Relaxed crystal structures

Mg2MnO4 (P4122), relaxed in r2SCAN+U:
{"group": "P4_122", "cell": {"a": 5.903, "c": 8.233}, "sites": [["Mg", "4c", 0.2495, 0.2495, 0.375], ["Mg", "4a", 0, 0.2527, 0], ["Mn", "4b", 0.5, 0.2506, 0], ["O", "8d", 0.9666, 0.7316, 0.2495], ["O", "8d", 0.5173, 0.2657, 0.2316]]}

MnBO3 (C2/c), relaxed in r2SCAN+U:
{"group": "C2/c", "cell": {"a": 7.799, "b": 4.798, "c": 7.16, "beta": 137.06}, "sites": [["Mn", "4a", 0, 0, 0], ["B", "4e", 0, 0.5218, 0.75], ["O", "4e", 0, 0.8106, 0.75], ["O", "8f", 0.1607, 0.3757, 0.7647]]}

MnBO3 (C2/c), relaxed in HSE06:
{"group": "C2/c", "cell": {"a": 7.722, "b": 4.819, "c": 7.082, "beta": 136.59}, "sites": [["Mn", "4a", 0, 0, 0], ["B", "4e", 0, 0.5261, 0.75], ["O", "4e", 0, 0.8143, 0.75], ["O", "8f", 0.1635, 0.3821, 0.7675]]}

MnBO3 (P21/c), relaxed in r2SCAN+U:
{"group": "P2_1/n", "cell": {"a": 8.01, "b": 4.643, "c": 7.135, "beta": 136.71}, "sites": [["Mn", "2a", 0, 0, 0], ["Mn", "2d", 0, 0, 0.5], ["B", "4e", 0.9791, 0.4999, 0.7257], ["O", "4e", -0.0038, 0.7969, 0.7411], ["O", "4e", 0.1224, 0.3402, 0.725], ["O", "4e", 0.8265, 0.3633, 0.7257]]}
